Relaxed structures: P-4m2 InGaSb2(112) [zincblende (110)] on P63/mmc AgAlO2(10-10)

2 cells of InGaSb2(112) on 3 of AgAlO2(10-10), with [11-1] along [1-210]; the film is strained by −2.8% and −4.0% in the plane and +2.5% along its normal. The learned potential PET-MAD placed the film on the substrate, for up to three pairs of terminations. DFT then relaxed up to 6 Å on each side of the interface, with the rest of the substrate held and the rest of the film rigid, and the same atoms of each slab alone.

The interface (48 Ag, 48 Al, 20 Ga, 20 In, 96 O and 40 Sb atoms), relaxed in r2SCAN+rVV10:
272
Lattice="8.6075 0 0 0 12.2236 0 0 0 56" pbc="T T F"
Ag 0.002 3.053 6.901
Ag 2.872 3.053 6.901
Ag 5.741 3.053 6.901
O 2.868 0.948 7.082
O 5.737 0.948 7.082
O 8.607 0.948 7.082
O 2.867 5.158 7.082
O 5.737 5.158 7.082
O 8.606 5.158 7.082
Al 1.434 0.211 7.919
Al 4.303 0.211 7.919
Al 7.172 0.211 7.919
Al 1.434 5.895 7.919
Al 4.303 5.895 7.919
Al 7.172 5.895 7.919
O 2.868 7.041 8.621
O 5.737 7.041 8.621
O 8.606 7.041 8.621
Ag 0.001 9.167 8.623
Ag 2.87 9.167 8.623
Ag 5.739 9.167 8.623
O 2.868 11.29 8.622
O 5.737 11.29 8.622
O 8.606 11.29 8.622
Ag 1.435 3.055 9.499
Ag 4.304 3.055 9.499
Ag 7.173 3.055 9.499
O 1.435 0.957 9.608
O 4.304 0.957 9.608
O 7.173 0.957 9.608
O 1.434 5.152 9.608
O 4.304 5.152 9.608
O 7.173 5.152 9.608
Al 0 6.134 10.372
Al 2.869 6.134 10.372
Al 5.738 6.134 10.372
Al 0 12.2 10.372
Al 2.869 12.2 10.372
Al 5.738 12.2 10.372
O 1.435 7.079 11.187
O 4.304 7.079 11.187
O 7.173 7.079 11.187
Ag 1.436 9.167 11.158
Ag 4.305 9.167 11.158
Ag 7.174 9.167 11.158
O 1.434 11.254 11.188
O 4.303 11.254 11.188
O 7.173 11.254 11.188
O 0 0.942 12.029
O 2.869 0.942 12.029
O 5.739 0.942 12.029
Ag 0.001 3.056 12.005
Ag 2.87 3.056 12.005
Ag 5.74 3.056 12.005
O 0 5.169 12.029
O 2.869 5.169 12.029
O 5.738 5.169 12.029
Al 1.435 0 12.85
Al 4.304 0 12.85
Al 7.173 0 12.85
Al 1.435 6.112 12.85
Al 4.304 6.112 12.85
Al 7.173 6.112 12.85
O 0 7.065 13.678
O 2.869 7.065 13.678
O 5.738 7.065 13.678
Ag 0 9.168 13.678
Ag 2.869 9.168 13.678
Ag 5.738 9.168 13.678
O 0 11.27 13.678
O 2.869 11.27 13.678
O 5.738 11.27 13.678
O 1.435 0.954 14.506
O 4.304 0.954 14.506
O 7.173 0.954 14.506
Ag 1.435 3.056 14.506
Ag 4.304 3.056 14.506
Ag 7.173 3.056 14.506
O 1.435 5.158 14.506
O 4.304 5.158 14.506
O 7.173 5.158 14.506
Al 0 0 15.335
Al 2.869 0 15.335
Al 5.738 0 15.335
Al 0 6.112 15.335
Al 2.869 6.112 15.335
Al 5.738 6.112 15.335
O 1.435 7.065 16.163
O 4.304 7.065 16.163
O 7.173 7.065 16.163
Ag 1.435 9.168 16.163
Ag 4.304 9.168 16.163
Ag 7.173 9.168 16.163
O 1.435 11.27 16.163
O 4.304 11.27 16.163
O 7.173 11.27 16.163
O 0 0.954 16.991
O 2.869 0.954 16.991
O 5.738 0.954 16.991
Ag 0 3.056 16.991
Ag 2.869 3.056 16.991
Ag 5.738 3.056 16.991
O 0 5.158 16.991
O 2.869 5.158 16.991
O 5.738 5.158 16.991
Al 1.435 0 17.819
Al 4.304 0 17.819
Al 7.173 0 17.819
Al 1.435 6.112 17.819
Al 4.304 6.112 17.819
Al 7.173 6.112 17.819
O 0 7.065 18.648
O 2.869 7.065 18.648
O 5.738 7.065 18.648
Ag 0 9.168 18.648
Ag 2.869 9.168 18.648
Ag 5.738 9.168 18.648
O 0 11.27 18.648
O 2.869 11.27 18.648
O 5.738 11.27 18.648
O 1.435 0.954 19.476
O 4.304 0.954 19.476
O 7.173 0.954 19.476
Ag 1.435 3.056 19.476
Ag 4.304 3.056 19.476
Ag 7.173 3.056 19.476
O 1.435 5.158 19.476
O 4.304 5.158 19.476
O 7.173 5.158 19.476
Al 0 0 20.304
Al 2.869 0 20.304
Al 5.738 0 20.304
Al 0 6.112 20.304
Al 2.869 6.112 20.304
Al 5.738 6.112 20.304
O 1.427 7.085 21.138
O 4.304 7.073 21.138
O 7.176 7.084 21.141
O 1.432 11.258 21.15
O 4.306 11.264 21.149
Ag 1.434 9.172 21.202
Ag 4.303 9.169 21.207
Ag 7.171 9.171 21.203
O 7.176 11.257 21.15
O 2.863 0.951 21.933
O 5.751 0.95 21.939
O 2.851 5.167 21.933
O 5.751 5.168 21.936
O -0.001 0.937 21.95
Ag 0.001 3.061 22.014
Ag 2.885 3.059 22.031
Ag 5.727 3.059 22.043
O 8.605 5.187 21.959
Al 4.301 6.071 22.743
Al 1.436 0.018 22.765
Al 4.306 0.05 22.759
Al 7.177 0.012 22.769
Al 1.428 6.117 22.756
Al 7.172 6.118 22.761
O 2.853 7.073 23.617
O 5.748 7.064 23.641
O 8.599 7.079 23.71
O 0.001 11.29 23.717
O 2.872 11.3 23.664
O 5.745 11.302 23.677
Ag 2.88 9.187 23.841
Ag 5.716 9.183 23.839
Ag 8.604 9.187 23.837
O 1.431 1.043 24.343
O 4.304 1.114 24.296
O 4.29 5.032 24.278
O 7.188 1.029 24.362
O 1.419 5.117 24.371
O 7.184 5.118 24.366
Ag 1.482 3.076 24.559
Ag 7.159 3.073 24.581
Al 2.895 6.023 25.132
Al 5.688 5.98 25.147
Al 2.892 0.14 25.183
Al 5.722 0.158 25.192
Al 0.011 0.129 25.26
Al 0.001 6.037 25.26
Ag 4.343 2.961 25.482
O 4.292 6.564 26.115
O 4.313 11.905 26.198
O 1.489 6.539 26.29
Ag 7.07 8.833 26.348
O 1.47 11.949 26.294
O 7.101 6.4 26.373
Ag 1.5 8.901 26.417
O 7.15 12.005 26.362
Ag 4.307 8.525 26.69
Sb 8.573 3.412 27.788
Sb 4.431 4.096 27.846
Ga 6.798 5.358 28.03
Sb 4.418 10.65 28.022
In 1.923 5.361 28.153
Ga 6.866 11.545 28.173
In 1.821 11.517 28.332
Sb 8.51 9.566 28.507
In 4.363 2.422 30.089
In 4.373 8.632 30.083
Sb 6.668 0.911 30.281
Ga 0.05 2.589 30.347
Sb 6.501 6.811 30.257
Sb 2.066 0.929 30.533
Sb 2.211 6.873 30.48
Ga 0.016 8.217 30.754
Sb 0.082 3.954 32.593
Sb 0.066 10.04 32.627
Ga 2.237 11.515 32.65
In 6.391 11.599 32.615
Sb 4.251 3.686 32.653
Ga 2.266 5.374 32.668
In 6.366 5.42 32.667
Sb 4.262 9.852 32.659
Sb 2.237 0.778 34.843
Sb 2.237 6.889 34.843
In 0.018 2.402 34.937
Ga 4.322 2.352 34.934
In 0.018 8.514 34.937
Ga 4.322 8.464 34.934
Sb 6.406 0.78 35.028
Sb 6.406 6.892 35.028
Sb 4.354 3.834 37.139
Sb 4.354 9.945 37.139
Ga 6.439 5.408 37.23
In 2.135 5.458 37.232
Ga 6.439 11.52 37.23
In 2.135 11.57 37.232
Sb 8.523 3.836 37.324
Sb 8.523 9.948 37.324
Sb 6.471 0.778 39.434
Sb 6.471 6.889 39.434
In 4.253 2.402 39.528
Ga 8.556 2.352 39.526
In 4.253 8.514 39.528
Ga 8.556 8.464 39.526
Sb 2.033 0.78 39.619
Sb 2.033 6.892 39.619
Sb 8.588 3.834 41.73
Sb 8.588 9.945 41.73
Ga 2.065 5.408 41.821
In 6.37 5.458 41.823
Ga 2.065 11.52 41.821
In 6.37 11.57 41.823
Sb 4.15 3.836 41.915
Sb 4.15 9.948 41.915
Sb 2.098 0.778 44.026
Sb 2.098 6.889 44.026
Ga 4.182 2.352 44.117
In 8.487 2.402 44.119
Ga 4.182 8.464 44.117
In 8.487 8.514 44.119
Sb 6.267 0.78 44.21
Sb 6.267 6.892 44.21
Sb 4.223 3.882 46.265
Sb 4.223 9.994 46.265
Sb 8.409 3.878 46.465
Ga 6.312 5.454 46.473
In 2.018 5.559 46.528
Sb 8.409 9.99 46.465
Ga 6.312 11.565 46.473
In 2.018 11.67 46.528
In 4.185 1.926 48.201
Ga 8.431 1.889 48.154
In 4.185 8.037 48.201
Ga 8.431 8 48.154
Sb 6.404 0.446 48.906
Sb 6.404 6.558 48.906
Sb 1.902 0.671 49.109
Sb 1.902 6.782 49.109

The strained slab of P-4m2 InGaSb2(112) [zincblende (110)] alone (20 Ga, 20 In and 40 Sb atoms), relaxed in r2SCAN+rVV10:
80
Lattice="8.6075 0 0 0 12.2236 0 0 0 34.56" pbc="T T F"
Sb 4.446 3.755 6.53
Sb 4.447 9.866 6.531
Sb 8.522 3.487 6.747
Sb 8.522 9.599 6.747
In 2.138 4.978 7.438
In 2.139 11.089 7.438
Ga 6.522 4.967 7.523
Ga 6.523 11.079 7.523
In 4.315 2.478 9.065
In 4.315 8.589 9.065
Sb 6.544 0.83 9.236
Ga 0.042 2.406 9.19
Sb 6.544 6.942 9.236
Ga 0.042 8.518 9.19
Sb 2.116 0.81 9.403
Sb 2.116 6.922 9.403
Sb 0.069 3.86 11.436
Sb 0.069 9.972 11.436
Sb 4.239 3.795 11.579
Ga 2.179 5.41 11.587
In 6.431 5.456 11.589
Sb 4.239 9.907 11.579
Ga 2.179 11.522 11.587
In 6.431 11.568 11.589
Sb 2.21 0.806 13.751
Ga 4.295 2.38 13.842
In 8.6 2.43 13.844
Sb 2.21 6.918 13.751
Ga 4.295 8.492 13.842
In 8.6 8.542 13.844
Sb 6.38 0.808 13.936
Sb 6.38 6.92 13.936
Sb 4.327 3.862 16.047
Sb 4.327 9.973 16.047
Ga 6.412 5.436 16.138
In 2.109 5.486 16.14
Ga 6.412 11.548 16.138
In 2.109 11.598 16.14
Sb 8.497 3.864 16.232
Sb 8.497 9.976 16.232
Sb 6.444 0.806 18.342
Sb 6.444 6.918 18.342
In 4.226 2.43 18.436
Ga 8.529 2.38 18.434
In 4.226 8.542 18.436
Ga 8.529 8.492 18.434
Sb 2.006 0.808 18.527
Sb 2.006 6.92 18.527
Sb 8.562 3.862 20.638
Sb 8.562 9.973 20.638
Ga 2.039 5.436 20.729
In 6.343 5.486 20.731
Ga 2.039 11.548 20.729
In 6.343 11.598 20.731
Sb 4.123 3.864 20.823
Sb 4.123 9.976 20.823
Sb 2.071 0.806 22.934
Sb 2.071 6.918 22.934
Ga 4.156 2.38 23.025
In 8.46 2.43 23.027
Ga 4.156 8.492 23.025
In 8.46 8.542 23.027
Sb 6.241 0.808 23.118
Sb 6.241 6.92 23.118
Sb 4.197 3.91 25.173
Sb 4.197 10.022 25.173
Sb 8.383 3.906 25.373
Ga 6.286 5.482 25.38
In 1.991 5.587 25.436
Sb 8.383 10.018 25.373
Ga 6.286 11.594 25.38
In 1.991 11.698 25.436
Ga 8.404 1.917 27.062
In 4.159 1.954 27.109
Ga 8.404 8.028 27.062
In 4.159 8.066 27.109
Sb 6.377 0.474 27.814
Sb 6.377 6.586 27.814
Sb 1.876 0.699 28.017
Sb 1.876 6.811 28.017
